Relaxed structures: P2/c MgWO4(010) on Cmc21 Si2N2O(010)

2 cells of MgWO4(010) on 1 of Si2N2O(010), with [001] along [001]; the film is strained by −1.2% and −4.8% in the plane and +3.1% along its normal. The learned potential PET-MAD placed the film on the substrate, for up to three pairs of terminations. DFT then relaxed up to 6 Å on each side of the interface, with the rest of the substrate held and the rest of the film rigid, and the same atoms of each slab alone.

The interface (16 Mg, 28 N, 78 O, 28 Si and 16 W atoms), relaxed in r2SCAN+rVV10:
166
Lattice="4.8488 0 0 0 8.8743 0 0 0 56" pbc="T T F"
N 3.146 2.575 7.346
O 0.42 4.437 7.33
N 3.148 6.303 7.341
Si 4.65 2.983 7.702
Si 4.651 5.891 7.701
O 2.526 0.001 8.238
Si 2.441 1.605 8.509
Si 2.442 7.27 8.507
N 0.771 2.058 8.726
N 0.772 6.817 8.724
N 3.169 1.896 10.093
N 3.17 6.978 10.093
Si 4.847 1.571 10.221
Si 4.848 7.303 10.218
O 0.305 0 10.463
O 2.665 4.436 10.963
Si 2.427 2.857 11.306
Si 2.427 6.016 11.307
N 0.75 2.496 11.463
N 0.751 6.38 11.463
N 3.174 2.507 12.824
N 3.174 6.367 12.824
Si 4.848 2.869 12.971
Si 4.848 6.005 12.971
O 0.255 4.437 13.312
O 2.679 0 13.716
Si 2.423 1.568 14.056
Si 2.423 7.306 14.056
N 0.749 1.93 14.204
N 0.749 6.944 14.204
N 3.174 1.93 15.569
N 3.174 6.944 15.569
Si 4.848 1.568 15.716
Si 4.848 7.306 15.716
O 0.255 0 16.057
O 2.679 4.437 16.46
Si 2.423 2.869 16.801
Si 2.423 6.005 16.801
N 0.749 2.507 16.948
N 0.749 6.367 16.948
N 3.174 2.507 18.313
N 3.174 6.367 18.313
Si 4.848 2.869 18.461
Si 4.848 6.005 18.461
O 0.255 4.437 18.801
O 2.679 0 19.205
Si 2.423 1.568 19.545
Si 2.423 7.306 19.545
N 0.749 1.93 19.693
N 0.749 6.944 19.693
N 3.166 1.924 21.066
N 3.18 6.943 21.057
Si 4.846 1.574 21.21
Si 0.006 7.309 21.203
O 0.263 0.002 21.561
O 2.718 4.428 21.993
Si 2.414 2.862 22.306
Si 2.441 5.998 22.291
N 0.729 2.544 22.43
N 0.76 6.334 22.409
N 3.156 2.451 23.819
N 3.202 6.407 23.796
Si 0.032 6.021 23.938
Si 4.84 2.818 23.985
O 0.123 4.422 24.35
O 2.812 8.853 24.935
Si 2.335 1.548 25.017
Si 2.374 7.265 25.018
N 0.714 1.862 25.167
N 0.772 6.846 25.208
O 3.05 2.087 26.55
O 3.107 6.787 26.556
O 1.623 4.433 26.77
Mg 0.079 5.71 26.813
Mg 4.807 1.122 26.9
O 1.56 0.009 27.121
W 2.419 3.342 27.832
W 2.446 7.741 28.048
O 3.984 4.274 28.156
O 0.894 2.26 28.318
O 0.923 6.641 28.43
O 4.015 8.699 28.378
O 3.365 2.23 29.492
O 1.609 4.222 29.518
O 3.36 6.633 29.578
O 1.606 8.642 29.704
W 0.059 3.174 29.935
W 0.056 7.623 30.042
Mg 2.498 1.046 30.923
Mg 2.467 5.409 30.91
O 0.783 2.085 31.143
O 4.164 4.357 31.067
O 0.783 6.489 31.205
O 4.146 8.792 31.164
O 3.203 2.072 32.586
O 1.746 4.343 32.586
O 3.203 6.509 32.586
O 1.746 8.78 32.586
Mg 0.048 0.985 32.833
Mg 0.048 5.423 32.833
W 2.472 3.205 33.755
W 2.472 7.642 33.755
O 0.931 2.198 34.182
O 4.015 4.213 34.186
O 0.931 6.635 34.182
O 4.015 8.65 34.186
O 3.355 2.197 35.401
O 1.59 4.212 35.401
O 3.355 6.634 35.401
O 1.59 8.649 35.401
W 0.047 3.207 35.83
W 0.047 7.644 35.83
Mg 2.473 0.987 36.752
Mg 2.473 5.424 36.752
O 0.776 2.071 36.998
O 4.171 4.343 37
O 0.776 6.508 36.998
O 4.171 8.78 37
O 3.203 2.072 38.415
O 1.746 4.343 38.415
O 3.203 6.509 38.415
O 1.746 8.78 38.415
Mg 0.048 0.985 38.662
Mg 0.048 5.423 38.662
W 2.472 3.205 39.584
W 2.472 7.642 39.584
O 0.931 2.198 40.011
O 4.015 4.213 40.015
O 0.931 6.635 40.011
O 4.015 8.65 40.015
O 3.355 2.197 41.23
O 1.59 4.212 41.23
O 3.355 6.634 41.23
O 1.59 8.649 41.23
W 0.047 3.207 41.659
W 0.047 7.644 41.659
Mg 2.473 0.987 42.581
Mg 2.473 5.424 42.581
O 0.776 2.071 42.827
O 4.171 4.343 42.829
O 0.776 6.508 42.827
O 4.171 8.78 42.829
O 3.22 2.066 44.238
O 1.727 4.349 44.238
O 3.22 6.503 44.238
O 1.727 8.786 44.238
Mg 0.047 0.986 44.511
Mg 0.047 5.423 44.511
W 2.472 3.206 45.384
W 2.472 7.643 45.384
O 0.96 2.198 45.858
O 3.98 4.218 45.861
O 0.96 6.635 45.858
O 3.98 8.655 45.861
O 3.403 2.193 47.041
O 1.536 4.221 47.041
O 3.403 6.63 47.041
O 1.536 8.658 47.041
W 0.047 3.206 47.573
W 0.047 7.643 47.573
Mg 2.472 0.987 48.197
Mg 2.472 5.424 48.197
O 0.928 2.132 48.684
O 4.018 4.28 48.686
O 0.928 6.57 48.684
O 4.018 8.717 48.686

The strained slab of P2/c MgWO4(010) alone (16 Mg, 64 O and 16 W atoms), relaxed in r2SCAN+rVV10:
96
Lattice="4.8488 0 0 0 8.8743 0 0 0 35.84" pbc="T T F"
O 3.381 2.128 6.944
O 1.64 4.283 6.943
O 3.381 6.565 6.944
O 1.64 8.72 6.943
Mg 0.086 0.987 7.411
Mg 0.086 5.424 7.411
W 2.511 3.206 8.059
W 2.511 7.643 8.059
O 1.015 2.187 8.579
O 4.006 4.223 8.579
O 1.015 6.625 8.579
O 4.006 8.66 8.579
O 3.416 2.199 9.766
O 1.606 4.211 9.766
O 3.416 6.636 9.766
O 1.606 8.648 9.765
W 0.087 3.205 10.232
W 0.087 7.642 10.231
Mg 2.511 0.987 11.113
Mg 2.511 5.424 11.113
O 0.832 2.063 11.379
O 4.19 4.347 11.379
O 0.832 6.5 11.379
O 4.19 8.784 11.379
O 3.241 2.071 12.799
O 1.784 4.341 12.799
O 3.241 6.508 12.799
O 1.784 8.779 12.799
Mg 0.086 0.984 13.046
Mg 0.086 5.421 13.046
W 2.51 3.204 13.968
W 2.51 7.641 13.968
O 0.969 2.197 14.395
O 4.053 4.212 14.399
O 0.969 6.634 14.395
O 4.053 8.649 14.399
O 3.393 2.196 15.614
O 1.628 4.21 15.614
O 3.393 6.633 15.614
O 1.628 8.648 15.614
W 0.085 3.206 16.043
W 0.085 7.643 16.043
Mg 2.511 0.986 16.965
Mg 2.511 5.423 16.965
O 0.814 2.07 17.211
O 4.209 4.342 17.213
O 0.814 6.507 17.211
O 4.209 8.779 17.213
O 3.241 2.071 18.628
O 1.784 4.341 18.628
O 3.241 6.508 18.628
O 1.784 8.779 18.628
Mg 0.086 0.984 18.875
Mg 0.086 5.421 18.875
W 2.51 3.204 19.797
W 2.51 7.641 19.797
O 0.969 2.197 20.224
O 4.053 4.212 20.228
O 0.969 6.634 20.224
O 4.053 8.649 20.228
O 3.393 2.196 21.443
O 1.628 4.21 21.443
O 3.393 6.633 21.443
O 1.628 8.648 21.443
W 0.085 3.206 21.872
W 0.085 7.643 21.872
Mg 2.511 0.986 22.794
Mg 2.511 5.423 22.794
O 0.814 2.07 23.04
O 4.209 4.342 23.042
O 0.814 6.507 23.04
O 4.209 8.779 23.042
O 3.258 2.065 24.451
O 1.765 4.348 24.451
O 3.258 6.502 24.451
O 1.765 8.785 24.451
Mg 0.085 0.985 24.724
Mg 0.085 5.422 24.724
W 2.51 3.205 25.597
W 2.51 7.642 25.597
O 0.998 2.197 26.07
O 4.018 4.217 26.074
O 0.998 6.634 26.07
O 4.018 8.654 26.074
O 3.441 2.192 27.254
O 1.574 4.22 27.254
O 3.441 6.629 27.254
O 1.574 8.657 27.254
W 0.085 3.205 27.786
W 0.085 7.642 27.786
Mg 2.51 0.986 28.41
Mg 2.51 5.423 28.41
O 0.966 2.131 28.897
O 4.056 4.279 28.899
O 0.966 6.569 28.897
O 4.056 8.716 28.899

The interface (16 Mg, 28 N, 78 O, 28 Si and 16 W atoms), relaxed in r2SCAN+rVV10:
166
Lattice="4.8488 0 0 0 8.8743 0 0 0 56" pbc="T T F"
O 2.941 0.002 7.007
N 0.738 1.727 7.55
N 0.739 7.149 7.551
Si 2.283 1.341 7.68
Si 2.285 7.535 7.677
N 3.2 1.956 8.924
N 3.2 6.92 8.922
Si 0.031 1.547 9.058
Si 0.031 7.331 9.058
O 0.117 0.002 9.618
O 2.716 4.438 9.811
Si 2.417 2.892 10.164
Si 2.416 5.984 10.164
N 0.75 2.534 10.291
N 0.75 6.344 10.292
N 3.174 2.513 11.662
N 3.175 6.363 11.661
Si 0 2.872 11.806
Si 0 6.002 11.806
O 0.246 4.437 12.163
O 2.679 0 12.547
Si 2.423 1.568 12.887
Si 2.423 7.306 12.887
N 0.749 1.93 13.035
N 0.749 6.944 13.035
N 3.174 1.93 14.4
N 3.174 6.944 14.4
Si 4.848 1.568 14.547
Si 4.848 7.306 14.547
O 0.255 0 14.888
O 2.679 4.437 15.292
Si 2.423 2.869 15.632
Si 2.423 6.005 15.632
N 0.749 2.507 15.78
N 0.749 6.367 15.78
N 3.174 2.507 17.145
N 3.174 6.367 17.145
Si 4.848 2.869 17.292
Si 4.848 6.005 17.292
O 0.255 4.437 17.633
O 2.679 0 18.036
Si 2.423 1.568 18.377
Si 2.423 7.306 18.377
N 0.749 1.93 18.524
N 0.749 6.944 18.524
N 3.174 1.93 19.889
N 3.174 6.944 19.889
Si 4.848 1.568 20.037
Si 4.848 7.306 20.037
O 0.252 0 20.377
O 2.678 4.439 20.785
Si 2.422 2.869 21.124
Si 2.432 6.009 21.129
N 0.748 2.506 21.264
N 0.759 6.382 21.277
N 3.166 2.51 22.642
N 3.189 6.362 22.645
Si 4.833 2.883 22.759
Si 0.005 5.992 22.773
O 0.26 4.436 23.094
O 2.509 8.86 23.355
Si 2.41 1.539 23.864
Si 2.449 7.317 23.882
N 0.752 2.027 24.024
N 0.796 6.827 24.061
Si 4.774 1.529 25.41
N 3.139 1.703 25.383
N 3.199 7.078 25.399
Si 4.835 7.395 25.425
O 0.618 0.041 25.688
O 0.52 2.239 26.87
O 0.554 6.739 26.933
O 3.8 4.482 27.019
Mg 2.431 5.916 26.96
Mg 2.213 1.108 27.13
O 3.806 0.028 27.517
W 4.626 3.451 28.139
W 4.717 7.764 28.419
O 1.329 4.332 28.511
O 3.111 2.308 28.58
O 3.176 6.655 28.739
O 1.435 8.709 28.727
O 0.737 2.235 29.8
O 3.833 4.246 29.824
O 0.763 6.632 29.93
O 3.88 8.625 30.06
W 2.28 3.157 30.226
W 2.316 7.605 30.375
Mg 4.721 5.383 31.237
Mg 4.757 1.051 31.251
O 3.029 2.075 31.43
O 1.568 4.339 31.387
O 3.042 6.47 31.535
O 1.56 8.783 31.489
O 0.609 2.058 32.909
O 4.002 4.329 32.91
O 0.609 6.496 32.909
O 4.002 8.766 32.91
Mg 2.303 0.972 33.156
Mg 2.303 5.409 33.156
W 4.727 3.191 34.078
W 4.727 7.628 34.078
O 3.186 2.184 34.505
O 1.421 4.199 34.51
O 3.186 6.622 34.505
O 1.421 8.636 34.51
O 0.761 2.183 35.725
O 3.846 4.198 35.724
O 0.761 6.62 35.725
O 3.846 8.635 35.724
W 2.302 3.193 36.153
W 2.302 7.63 36.153
Mg 4.728 0.973 37.076
Mg 4.728 5.41 37.076
O 3.031 2.057 37.321
O 1.578 4.329 37.323
O 3.031 6.494 37.321
O 1.578 8.766 37.323
O 0.609 2.058 38.738
O 4.002 4.329 38.739
O 0.609 6.496 38.738
O 4.002 8.766 38.739
Mg 2.303 0.972 38.985
Mg 2.303 5.409 38.985
W 4.727 3.191 39.907
W 4.727 7.628 39.907
O 3.186 2.184 40.334
O 1.421 4.199 40.339
O 3.186 6.622 40.334
O 1.421 8.636 40.339
O 0.761 2.183 41.554
O 3.846 4.198 41.553
O 0.761 6.62 41.554
O 3.846 8.635 41.553
W 2.302 3.193 41.982
W 2.302 7.63 41.982
Mg 4.728 0.973 42.905
Mg 4.728 5.41 42.905
O 3.031 2.057 43.15
O 3.031 6.494 43.15
O 1.578 4.329 43.152
O 1.578 8.766 43.152
O 0.626 2.053 44.561
O 3.982 4.335 44.561
O 0.626 6.49 44.561
O 3.982 8.773 44.561
Mg 2.303 0.972 44.835
Mg 2.303 5.41 44.835
W 4.727 3.192 45.707
W 4.727 7.63 45.707
O 3.215 2.185 46.181
O 1.386 4.204 46.185
O 3.215 6.622 46.181
O 1.386 8.641 46.185
O 0.81 2.179 47.364
O 3.791 4.207 47.364
O 0.81 6.616 47.364
O 3.791 8.645 47.364
W 2.302 3.192 47.896
W 2.302 7.629 47.896
Mg 4.727 0.973 48.52
Mg 4.727 5.41 48.52
O 3.183 2.119 49.007
O 1.425 4.267 49.01
O 3.183 6.556 49.007
O 1.425 8.704 49.01
